Relaxed structures: amorphous As24Si20Ge11.5Se44.5

A learned potential made each cell by melting and quenching, and set its density. DFT then relaxed only the atoms.

A cell of the glass (As20Ge9Se36Si16), relaxed in r2SCAN-D3:
81
Lattice="13.3695 0 0 0 13.3695 0 0 0 13.3695" pbc="T T T"
Si 3.126 4.174 0.006
As 10.664 4.864 0.097
Se 6.161 2.752 0.382
Se 1.903 12.491 0.646
Ge 11.078 2.463 0.688
Se 7.552 8.344 0.946
As 3.956 2.2 1.083
Se 8.166 12.152 1.075
As 6.354 4.993 1.271
As 3.955 5.747 1.526
As 13.345 2.462 1.645
Se 3.018 9.463 1.943
As 11.415 5.99 2.177
Se 11.835 12.369 2.197
Ge 12.242 8.644 2.495
Si 2.975 11.691 2.491
Ge 9.719 11.3 2.663
Se 9.81 2.232 2.829
As 3.683 3.758 3.054
As 13.14 4.414 3.145
Se 5.075 12.399 3.097
Se 9.358 5.734 3.436
As 6.109 3.952 3.522
Se 10.085 9.143 3.546
Si 10.879 0.305 3.751
Se 5.269 7.872 3.984
Se 1.86 12.339 4.38
Ge 11.433 3.253 4.467
As 13.347 7.392 4.47
Se 9.208 12.507 4.699
Si 5.747 5.824 4.93
Se 12.446 1.19 5.089
Si 4.021 12.376 5.129
Si 3.86 8.659 5.646
As 1.463 9.084 5.584
Ge 9.876 6.048 5.782
Se 4.652 0.931 6.222
As 11.676 7.722 6.259
Se 4.114 5.163 6.4
Se 4.675 10.653 6.48
Ge 7.5 6.023 6.565
As 10.818 3.983 6.693
As 12.459 11.165 7.047
As 8.912 2.427 7.169
Si 4.38 7.218 7.391
Se 13.025 6.263 7.703
Si 1.087 8.027 7.707
As 0.365 13.247 7.662
Se 6.524 7.605 8.113
Si 3.464 0.949 8.197
As 7.431 4.163 8.167
Se 2.117 2.817 8.273
Se 10.589 12.111 8.308
Se 2.322 12.435 8.759
As 0.194 9.879 8.882
Se 2.877 7.555 9.059
Si 9.604 2.621 9.497
Se 9.318 4.952 9.519
Si 12.169 13.265 9.463
Se 11.629 8.917 9.91
Se 4.765 1.352 10.031
As 11.731 2.038 10.332
Si 2.986 2.757 10.393
Se 7.982 9.197 10.906
Se 8.237 1.752 11.09
Se 3.723 4.725 11.225
Se 13.032 12.282 11.418
As 3.758 10.383 11.494
Si 12.378 10.106 11.669
Se 1.404 1.855 11.783
Se 4.564 8.143 11.971
Ge 10.327 0.866 12.121
Ge 9.162 11.804 12.198
Se 12.764 5.24 12.365
Ge 9.343 7.986 12.616
Se 0.693 8.846 12.552
Si 6.456 9.258 12.585
Se 5.556 11.363 12.81
Si 0.858 3.635 13.174
Se 10.751 10.157 13.267
Si 2.269 10.327 13.338

A cell of the glass (As18Ge9Se35Si16), relaxed in r2SCAN-D3:
78
Lattice="13.2051 0 0 0 13.2051 0 0 0 13.2051" pbc="T T T"
Si 3.147 10.01 0.077
Se 3.891 5.866 0.286
Se 9.48 7.067 0.932
Si 2.411 7.461 1.043
Se 5.428 1.279 1.132
Se 2.074 2.532 1.182
Se 8.531 10.605 1.419
Se 10.998 3.737 1.546
Se 12.325 11.428 1.739
Si 2.707 4.644 1.77
As 7.661 1.915 1.922
As 7.08 4.327 1.991
Si 9.289 5.151 2.197
Se 3.312 9.194 2.22
Se 1.011 6.093 2.258
Si 8.698 8.554 2.465
Si 3.834 2.001 2.58
Si 10.317 10.97 2.789
Se 6.76 7.86 3.452
Se 3.986 4.064 3.643
Si 12.507 12.441 3.793
Se 10.331 9.011 3.985
Se 3.7 0.326 4.115
Se 0.061 1.39 4.111
Se 10.295 12.745 4.221
As 9.753 5.323 4.554
Se 9.313 2.969 5.032
Ge 1.432 4.348 5.043
Se 0.38 10.866 5.027
As 6.933 2.069 5.347
Ge 7.782 6.724 5.318
Si 1.874 0.885 5.378
As 7.447 12.954 5.7
Se 2.317 6.416 6.194
Se 5.96 5.445 6.259
Se 11.913 7.818 6.654
Ge 1.537 12.122 6.678
Se 2.332 2.656 6.83
Se 12.351 4.547 6.772
Se 6.597 9.858 6.789
Se 3.564 10.968 6.976
Si 0.295 6.473 7.372
As 8.192 8.126 7.401
Se 10.31 10.999 7.528
As 11.644 1.226 7.817
As 6.618 2.44 7.789
As 8.623 3.927 7.875
As 7.548 0.093 8.061
Ge 12.46 9.785 8.057
Ge 0.15 2.908 8.17
Si 6.548 6.57 8.212
Ge 3.171 5.531 8.57
Ge 6.549 11.059 8.902
Ge 2.591 9.759 8.957
As 1.011 11.965 9.078
Si 10.158 2.569 9.16
Se 4.668 7.393 9.236
Se 1.042 6.569 9.468
Se 7.67 5.255 9.729
Si 10.075 10.507 9.709
Si 12.294 0.042 9.781
As 2.369 0.754 9.824
Si 9.029 0.687 9.92
Se 11.647 9.029 10.31
Se 8.002 9.788 10.338
Ge 4.44 10.868 10.294
As 0.353 3.527 10.576
As 11.121 4.054 10.823
As 10.474 12.416 11.058
Se 7.215 1.251 11.22
As 0.455 1.211 11.338
As 3.924 13.025 11.465
Se 5.173 9.754 12.337
Se 1.492 8.585 12.517
As 10.576 2.483 12.719
Si 8.17 2.582 12.828
Se 7.046 4.545 12.772
Se 2.34 12.121 13.073

A cell of the glass (As20Ge9Se36Si16), relaxed in r2SCAN-D3:
81
Lattice="13.3695 0 0 0 13.3695 0 0 0 13.3695" pbc="T T T"
As 7.535 8.939 0.662
Se 10.232 11.86 0.757
Se 4.117 9.662 1.04
As 8.518 0.075 1.284
Se 8.382 6.833 1.428
Se 2.307 6.076 1.477
Se 12.288 7.996 1.503
Se 0.262 11.47 1.495
Ge 10.238 1.767 1.695
Se 9.2 3.797 2.318
Se 2.393 2.514 2.442
Si 5.963 9.488 2.369
As 3.486 12.564 2.398
Si 11.704 12.23 2.455
Si 0.563 6.969 2.667
Si 13.027 9.711 2.831
Si 2.019 4.619 3.218
Se 11.798 0.98 3.298
Se 6.922 11.251 3.508
Ge 7.751 6.935 3.715
Se 13.236 5.121 3.8
As 6.004 1.553 3.86
Se 5.599 7.847 3.905
Se 1.265 8.68 4.035
Si 5.169 12.652 3.952
Se 11.482 10.742 4.17
As 2.099 12.602 4.404
Si 2.409 1.564 4.538
Si 8.828 3.36 4.514
Se 3.472 5.269 4.863
Se 8.088 1.303 5.092
Se 9.518 7.679 5.089
Se 7.241 4.954 5.184
As 4.422 1.787 5.771
Se 10.558 4.039 5.783
Se 1.038 2.419 6.115
As 3.988 12.673 6.08
Si 9.224 5.821 6.415
Ge 2.798 4.025 6.82
Se 11.349 1.162 7.293
Se 0.25 11.379 7.542
Se 2.566 8.198 7.707
Se 10.022 11.254 7.925
Se 13.046 4.572 8.007
Se 6.512 12.026 8.269
Si 11.822 12.586 8.41
Se 5.555 5.88 8.531
Se 9.257 6.199 8.521
Ge 3.194 6.025 8.568
As 11.472 2.908 8.952
As 7.87 2.662 9.16
Se 12.456 7.979 9.283
As 5.463 2.237 9.362
Si 8.513 12.061 9.485
Si 1.335 8.246 9.625
As 2.186 2.279 9.725
Ge 7.144 8.882 9.746
Si 1.004 11.796 9.656
Si 5.328 13.247 9.801
Si 13.132 5.884 9.872
Ge 2.87 13.245 9.917
As 9.181 0.876 10.264
Ge 13.187 1.857 10.377
As 1.98 6.201 10.722
Ge 6.696 6.339 10.683
As 12.503 12.856 10.677
Se 5.042 9.418 10.915
As 8.165 4.265 11.037
Se 1.631 10.046 11.007
Se 8.471 10.66 11.239
Se 11.752 5.172 11.527
As 5.174 2.084 11.804
As 2.693 2.297 12.198
As 5.741 13.03 12.153
Ge 7.92 0.842 12.369
Se 2.498 13.299 12.367
As 12.968 3.282 12.485
Se 5.155 6.17 12.6
Se 11.054 1.939 12.87
As 7.097 3.134 12.903
Si 5.435 8.422 12.909

A cell of the glass (As18Ge9Se35Si16), relaxed in r2SCAN-D3:
78
Lattice="13.2051 0 0 0 13.2051 0 0 0 13.2051" pbc="T T T"
Si 0.833 1.87 0.039
As 5.976 4.035 0.028
Ge 7.526 1.003 0.052
Si 7.519 7.168 0.226
Ge 10.797 9.056 0.755
Si 0.232 11.904 0.919
Se 2.917 5.357 1.044
Se 11.937 6.95 0.985
Se 8.868 12.452 1.154
Se 8.474 8.832 1.47
Se 6.923 5.506 1.683
Se 1.265 2.182 2.273
Se 4.347 10.459 2.298
As 11.85 10.76 2.288
As 4.018 12.842 2.313
Si 1.623 13.14 2.391
Se 8.414 2.639 2.887
Si 8.879 0.406 3.084
As 0.27 9.067 3.056
Se 3.19 7.399 3.596
As 10.176 6.323 3.966
Se 10.929 0.524 4.093
As 11.696 4.334 4.129
Si 3.507 9.572 4.214
Si 10.052 2.649 4.527
Si 11.819 8.028 4.54
Se 7.297 12.621 4.472
Se 4.039 2.273 4.624
As 1.546 12.658 4.708
As 4.03 13.095 4.775
Se 10.39 9.717 5.016
As 1.361 10.228 5.067
Se 6.167 5.586 5.235
Si 4.457 7.083 5.444
Se 5.108 9.231 5.846
Se 0.026 7.094 6.101
Si 11.737 5.344 6.29
Si 7.892 0.476 6.426
As 0.858 2.807 6.437
As 9.551 6.168 6.375
As 0.111 0.353 6.523
As 8.825 2.639 6.591
Ge 4.357 2.652 6.951
Ge 9.254 8.743 6.996
Si 5.196 4.878 7.183
Se 3.297 6.139 7.179
Se 5.753 0.767 7.709
Se 9.064 12.281 7.693
Se 12.466 3.859 7.916
Ge 10.456 1.215 8.037
Ge 4.104 11.801 8.028
Ge 2.006 0.084 8.113
Se 11.266 9.544 8.307
As 2.386 2.521 8.374
Se 6.167 5.333 9.149
As 7.78 3.51 9.374
Se 0.539 12.617 9.865
Ge 5.953 1.87 10.075
Se 8.779 7.497 10.055
Si 10.871 8.435 10.176
Se 12.367 6.699 10.427
As 9.723 0.84 10.547
Se 4.181 11.609 10.453
Se 3.073 5.516 10.801
Se 7.465 13.185 10.875
Si 2.233 12.395 11.336
Ge 7.927 4.185 11.687
Se 11.031 10.035 11.811
As 9.2 6.236 12.048
Se 2.826 1.198 12.313
Se 13.122 3.728 12.313
Se 9.533 2.48 12.416
As 0.29 7.439 12.397
Se 5.529 7.833 12.433
Si 1.511 5.374 12.476
Si 4.489 5.786 12.582
Se 1.729 10.743 12.83
Se 12.326 0.368 13.027

A cell of the glass (As20Ge10Se36Si16), relaxed in r2SCAN-D3:
82
Lattice="13.4196 0 0 0 13.4196 0 0 0 13.4196" pbc="T T T"
As 6.284 0.782 0.134
Ge 4.939 10.575 0.223
Si 11.093 6.117 0.532
Si 3.233 7.52 0.522
Se 12.673 11.236 0.625
Se 1.607 3.968 0.932
As 3.16 12.132 1.074
Se 11.256 8.21 1.284
As 4.759 6.002 1.488
Si 6.504 7.68 1.713
Se 1.762 8.803 1.721
Si 8.631 12.462 2.035
Se 11.319 4.586 2.206
Se 5.704 9.714 2.355
Se 6.505 13.251 2.352
Se 10.072 0.74 2.581
As 1.903 4.834 3.14
Se 7.962 6.86 3.314
Se 9.196 10.936 3.639
Si 13.005 5.162 3.652
Se 1.998 2.529 3.902
Si 1.653 8.319 3.975
Se 13.066 7.316 4.517
Si 10.063 12.884 4.467
Ge 4.558 1.947 4.7
Se 5.197 4.339 4.854
Se 3.567 7.515 4.912
Se 12.174 3.618 5.149
Se 1.544 10.333 5.066
Se 12.182 12.602 5.226
As 6.759 7.386 5.319
As 0.523 2.176 5.818
Se 5.213 10.966 5.949
Si 3.442 9.524 6.042
Se 8.692 0.224 6.122
Ge 10.361 6.261 6.06
Se 9.03 4.194 6.467
Si 7.356 5.62 6.764
Si 4.403 4.118 6.969
Se 8.49 7.693 7.1
As 12.076 0.53 7.218
Se 4.235 1.875 7.154
Se 2.441 5.158 7.574
Se 10.374 10.41 7.631
Ge 9.963 12.742 7.935
Ge 1.054 3.283 7.987
As 0.809 12.987 8.035
Si 5.1 10.674 8.231
Ge 11.765 6.444 8.255
Se 13.367 8.283 8.335
Se 3.38 9.176 8.307
Se 5.858 5.209 8.403
As 12.26 4.036 8.677
Se 7.029 9.938 9.221
Si 11.979 9.896 9.208
Se 4.782 12.579 9.426
As 1.738 1.383 9.468
Se 8.559 0.055 9.771
Si 13.216 11.831 9.833
Si 6.872 11.997 10.182
As 11.044 6.868 10.572
Se 11.734 13.239 10.835
As 9.082 5.398 10.857
Si 12.131 3.664 11.029
As 10.737 9.186 11.12
Se 1.622 11.238 11.107
Ge 13.361 1.566 11.162
Se 3.39 4.918 11.273
As 9.975 3.232 11.621
As 6.097 7.413 11.613
As 12.757 5.75 12.166
As 4.121 8.812 12.154
As 5.426 5.251 12.621
Ge 6.722 11.989 12.591
Ge 1.883 5.817 12.876
Ge 12.713 9.036 12.879
Si 1.113 12.147 13.148
As 7.856 8.011 13.236
Se 0.707 0.996 13.337
As 8.805 5.632 13.253
Se 3.918 0.778 13.402
Se 8.934 11.595 13.379

A cell of the glass (As20Ge9Se36Si16), relaxed in r2SCAN-D3:
81
Lattice="13.3695 0 0 0 13.3695 0 0 0 13.3695" pbc="T T T"
Se 2.356 7.26 0.106
Se 10.15 11.634 0.19
Si 13.108 2.888 0.412
Ge 9.277 9.484 0.527
Se 0.23 10.023 0.459
Si 2.397 9.403 0.89
Se 6.933 9.43 0.851
Si 5.452 4.158 1.011
Se 0.187 0.789 1.153
As 3.64 12.575 1.237
Si 7.222 7.228 1.42
As 3.583 2.816 1.634
Se 7.233 2.951 1.82
Se 5.203 6.259 1.939
Se 0.306 4.291 2.095
Ge 11.566 6.784 2.268
Se 10.117 8.843 2.725
Si 5.434 1.896 2.841
As 5.479 12.88 2.905
Se 3.064 9.662 3.043
As 1.975 11.8 2.953
As 8.583 7.046 3.358
Se 0.047 7.839 3.453
As 11.861 4.364 3.685
Si 3.498 13.137 4.321
Ge 2.598 2.161 4.672
Si 13.35 6.005 4.763
Se 5.069 2.662 4.925
Se 9.042 0.432 5.021
Se 6.573 10.321 5.022
Se 2.159 5.405 5.062
Se 12.421 2.69 5.473
Ge 7.879 8.167 5.611
Se 6.187 6.337 5.705
As 8.383 2.596 5.823
Se 10.253 5.781 6.433
Si 10.551 3.457 6.505
Se 3.23 8.557 6.488
Se 3.662 12.409 6.475
Ge 4.778 10.336 6.584
Ge 7.655 12.395 6.648
Si 12.442 6.405 6.854
Se 2.278 2.24 7.219
Si 2.036 4.473 7.157
Si 4.753 7.057 7.281
Se 12.461 8.675 7.255
Se 9.734 11.232 7.465
As 8.355 1.793 8.173
As 10.472 0.236 8.394
Se 0.16 5.146 8.387
Se 3.811 5.309 8.397
Ge 8.732 9.102 8.577
Se 5.539 10.426 8.819
As 10.452 3.239 8.87
As 6.169 8.098 9.004
As 12.396 1.806 9.206
As 6.478 3.038 9.258
Se 7.494 5.241 9.445
Si 12.163 8.707 9.544
As 10.31 7.358 9.818
Se 12.071 10.86 10.348
Se 0.844 8.088 10.387
As 9.611 0.231 10.735
Se 8.211 10.11 10.865
Se 5.088 7.66 11.132
As 1.926 1.502 11.341
Si 10.019 11.382 11.26
Si 11.689 1.227 11.381
Si 6.545 5.928 11.447
As 6.985 2.564 11.662
Se 5.727 0.526 12.039
As 5.141 4.146 12.046
Se 1.213 3.621 12.161
Ge 9.811 7.76 12.18
As 0.206 13.315 12.29
Si 0.406 8.097 12.605
Se 11.01 2.842 12.891
As 8.309 5.992 13.039
Se 11.982 6.701 13.045
Ge 3.688 1.239 13.109
Se 3.843 10.779 13.059
